Relaxed structures: Ag(001) on HfO2(111) (baddeleyite structure)

The metal film is strained to fit the substrate, and the learned potential PET-MAD placed it. DFT then relaxed the substrate's upper half and the film's two nearest planes, with the rest of the film rigid.

The substrate's slab alone (24 Hf and 48 O atoms), relaxed in r2SCAN+rVV10:
72
Lattice="4.1654 6.7019 0 -10.3679 6.7019 0 0 0 27.247" pbc="T T F"
O -3.96 3.54 5.5
O -7.062 10.242 5.5
O -1.061 2.864 5.762
O -6.254 5.406 5.832
O 1.013 5.406 5.832
O -4.162 9.566 5.762
O -2.455 6.222 6.023
O -5.556 12.924 6.023
Hf -4.305 5.239 6.432
Hf 2.962 5.24 6.432
Hf -0.739 4.831 6.505
Hf -3.841 11.533 6.505
Hf -2.942 2.302 6.684
Hf -6.043 9.004 6.684
Hf 0.366 1.568 6.77
Hf -2.735 8.27 6.77
O -4.638 7.376 7.08
O 2.629 7.376 7.08
O -7.951 8.268 7.152
O -0.684 8.268 7.152
O -2.656 4.088 7.614
O -5.757 10.79 7.614
O 0.294 3.426 7.744
O -2.807 10.128 7.744
O -7.76 5.786 8.302
O -0.493 5.786 8.302
O -4.828 5.121 8.471
O 2.439 5.121 8.471
O 0.431 0.906 8.705
O -2.671 7.608 8.705
O -6.028 8.54 8.887
O 1.239 8.54 8.887
Hf -4.538 7.081 9.336
Hf 2.729 7.081 9.336
Hf -7.93 7.572 9.251
Hf -0.664 7.572 9.251
Hf -6.686 4.411 9.484
Hf 0.58 4.411 9.484
Hf -3.291 3.911 9.625
Hf -6.392 10.613 9.625
O -8.248 9.639 9.939
O -0.981 9.639 9.939
O -1.277 3.876 10.133
O -4.378 10.578 10.133
O -6.395 6.367 10.354
O 0.872 6.367 10.354
O -3.463 5.709 10.532
O -6.565 12.411 10.532
O -1.146 1.36 11.089
O -4.248 8.062 11.089
O -8.567 7.399 11.213
O -1.3 7.399 11.213
O -3.259 3.23 11.7
O 0.701 4.105 11.739
O -6.36 9.932 11.7
O -2.4 10.807 11.739
Hf -1.201 3.216 12.067
Hf -8.269 9.178 12.145
Hf -1.002 9.178 12.145
Hf -4.302 9.918 12.067
Hf -3.21 6.659 12.324
Hf 4.056 6.659 12.324
Hf -6.906 6.244 12.393
Hf 0.361 6.244 12.393
O -1.483 5.262 12.806
O -4.584 11.964 12.806
O -4.96 6.079 13.001
O 2.307 6.079 13.001
O 0.22 1.923 13.073
O -2.882 8.625 13.073
O -7.25 7.942 13.326
O 0.017 7.942 13.326

The strained film alone (48 Ag atoms), relaxed in r2SCAN+rVV10:
48
Lattice="4.1654 6.7019 0 -10.3679 6.7019 0 0 0 27.247" pbc="T T F"
Ag -0.502 1.606 15.403
Ag -3.958 3.84 15.403
Ag -1.189 4.399 15.403
Ag 1.58 4.957 15.403
Ag -7.414 6.074 15.403
Ag -4.645 6.633 15.403
Ag -1.876 7.191 15.403
Ag 0.894 7.75 15.403
Ag -8.101 8.867 15.403
Ag -5.332 9.425 15.403
Ag -2.562 9.984 15.403
Ag -6.018 12.217 15.403
Ag -2.23 2.724 17.438
Ag 0.54 3.282 17.438
Ag -5.686 4.958 17.438
Ag -2.916 5.516 17.438
Ag -0.147 6.075 17.438
Ag 2.623 6.633 17.438
Ag -9.141 7.192 17.438
Ag -6.372 7.75 17.438
Ag -3.603 8.309 17.438
Ag -0.833 8.867 17.438
Ag -7.059 10.543 17.438
Ag -4.289 11.101 17.438
Ag -0.499 1.609 19.504
Ag -3.955 3.843 19.504
Ag -1.185 4.401 19.504
Ag 1.584 4.96 19.504
Ag -7.411 6.077 19.504
Ag -4.641 6.635 19.504
Ag -1.872 7.194 19.504
Ag 0.897 7.753 19.504
Ag -8.097 8.869 19.504
Ag -5.328 9.428 19.504
Ag -2.559 9.986 19.504
Ag -6.015 12.22 19.504
Ag -2.227 2.726 21.541
Ag 0.543 3.284 21.541
Ag -5.683 4.96 21.541
Ag -2.913 5.518 21.541
Ag -0.144 6.077 21.541
Ag 2.625 6.635 21.541
Ag -9.139 7.194 21.541
Ag -6.369 7.752 21.541
Ag -3.6 8.311 21.541
Ag -0.831 8.869 21.541
Ag -7.056 10.545 21.541
Ag -4.287 11.103 21.541
